Relaxed structures: Fe3GaSn2

One point defect at a time was put into Fe3GaSn2: Ga-on-Fe antisite; Sn vacancy; Ga-on-Sn antisite. The perfect cell has 36 atoms. Its lattice was held, and the atoms relaxed.

A neutral Ga-on-Fe antisite in Fe3GaSn2 (P6/mmm), 36-atom cell, spin-polarized, relaxed in r2SCAN:
{"group": "Cmmm", "cell": {"a": 8.885, "b": 15.389, "c": 9.018}, "sites": [["Fe", "2d", 0, 0, 0.5], ["Fe", "4e", 0.25, 0.25, 0], ["Fe", "4f", 0.25, 0.25, 0.5], ["Fe", "4i", 0, 0.3366, 0], ["Fe", "4j", 0, 0.3333, 0.5], ["Fe", "8p", 0.2495, 0.0824, 0], ["Fe", "8q", 0.248, 0.4148, 0.5], ["Ga", "2a", 0, 0, 0], ["Ga", "2b", 0, 0.5, 0], ["Ga", "2c", 0, 0.5, 0.5], ["Ga", "4i", 0, 0.1736, 0], ["Ga", "4j", 0, 0.1671, 0.5], ["Sn", "8o", 0.1741, 0, 0.2572], ["Sn", "16r", 0.1671, 0.3329, 0.2492]]}

A neutral Ga-on-Fe antisite in Fe3GaSn2 (P6/mmm), 36-atom cell, spin-polarized, relaxed in PBEsol:
{"group": "Cmmm", "cell": {"a": 8.769, "b": 15.188, "c": 8.828}, "sites": [["Fe", "2c", 0, 0.5, 0.5], ["Fe", "4e", 0.25, 0.25, 0], ["Fe", "4f", 0.25, 0.25, 0.5], ["Fe", "4i", 0, 0.1629, 0], ["Fe", "4j", 0, 0.1674, 0.5], ["Fe", "8p", 0.2469, 0.4177, 0], ["Fe", "8q", 0.247, 0.0852, 0.5], ["Ga", "2a", 0, 0, 0], ["Ga", "2b", 0, 0.5, 0], ["Ga", "2d", 0, 0, 0.5], ["Ga", "4i", 0, 0.325, 0], ["Ga", "4j", 0, 0.3339, 0.5], ["Sn", "8o", 0.175, 0.5, 0.2586], ["Sn", "16r", 0.1669, 0.1673, 0.2486]]}

A neutral Sn vacancy in Fe3GaSn2 (P6/mmm), 36-atom cell, spin-polarized, relaxed in r2SCAN:
{"group": "P-62m", "cell": {"a": 8.885, "c": 9.018}, "sites": [["Fe", "6i", 0, 0.1664, 0.2448], ["Fe", "12l", 0.1671, 0.4985, 0.2531], ["Ga", "6i", 0, 0.6673, 0.2569], ["Sn", "1a", 0, 0, 0], ["Sn", "2c", "1/3", "2/3", 0], ["Sn", "2d", "1/3", "2/3", 0.5], ["Sn", "3f", 0, 0.3364, 0], ["Sn", "3g", 0, 0.2939, 0.5]]}

A neutral Sn vacancy in Fe3GaSn2 (P6/mmm), 36-atom cell, spin-polarized, relaxed in PBEsol:
{"group": "P-62m", "cell": {"a": 8.769, "c": 8.828}, "sites": [["Fe", "6i", 0, 0.1644, 0.2438], ["Fe", "12l", 0.1664, 0.4974, 0.2528], ["Ga", "6i", 0, 0.6662, 0.2549], ["Sn", "1a", 0, 0, 0], ["Sn", "2c", "1/3", "2/3", 0], ["Sn", "2d", "1/3", "2/3", 0.5], ["Sn", "3f", 0, 0.3363, 0], ["Sn", "3g", 0, 0.2972, 0.5]]}

A neutral Ga-on-Sn antisite in Fe3GaSn2 (P6/mmm), 36-atom cell, spin-polarized, relaxed in r2SCAN:
{"group": "P-62m", "cell": {"a": 8.885, "c": 9.018}, "sites": [["Fe", "6i", 0, 0.1634, 0.2532], ["Fe", "12l", 0.1658, 0.4995, 0.2508], ["Ga", "1b", 0, 0, 0.5], ["Ga", "6i", 0, 0.6675, 0.2532], ["Sn", "1a", 0, 0, 0], ["Sn", "2c", "1/3", "2/3", 0], ["Sn", "2d", "1/3", "2/3", 0.5], ["Sn", "3f", 0, 0.3321, 0], ["Sn", "3g", 0, 0.3228, 0.5]]}

A neutral Ga-on-Sn antisite in Fe3GaSn2 (P6/mmm), 36-atom cell, spin-polarized, relaxed in PBEsol:
{"group": "P31m", "cell": {"a": 8.769, "c": 8.828}, "sites": [["Fe", "3c", 0, 0.1628, 0.5031], ["Fe", "3c", 0, 0.1628, 0.9969], ["Fe", "6d", 0.166, 0.4993, 0.5007], ["Fe", "6d", 0.166, 0.4993, 0.9993], ["Ga", "1a", 0, 0, 0.75], ["Ga", "3c", 0, 0.6669, 0.503], ["Ga", "3c", 0, 0.6669, 0.9971], ["Sn", "1a", 0, 0, 0.25], ["Sn", "2b", "1/3", "2/3", 0.25], ["Sn", "2b", "1/3", "2/3", 0.75], ["Sn", "3c", 0, 0.3234, 0.75], ["Sn", "3c", 0, 0.3325, 0.25]]}
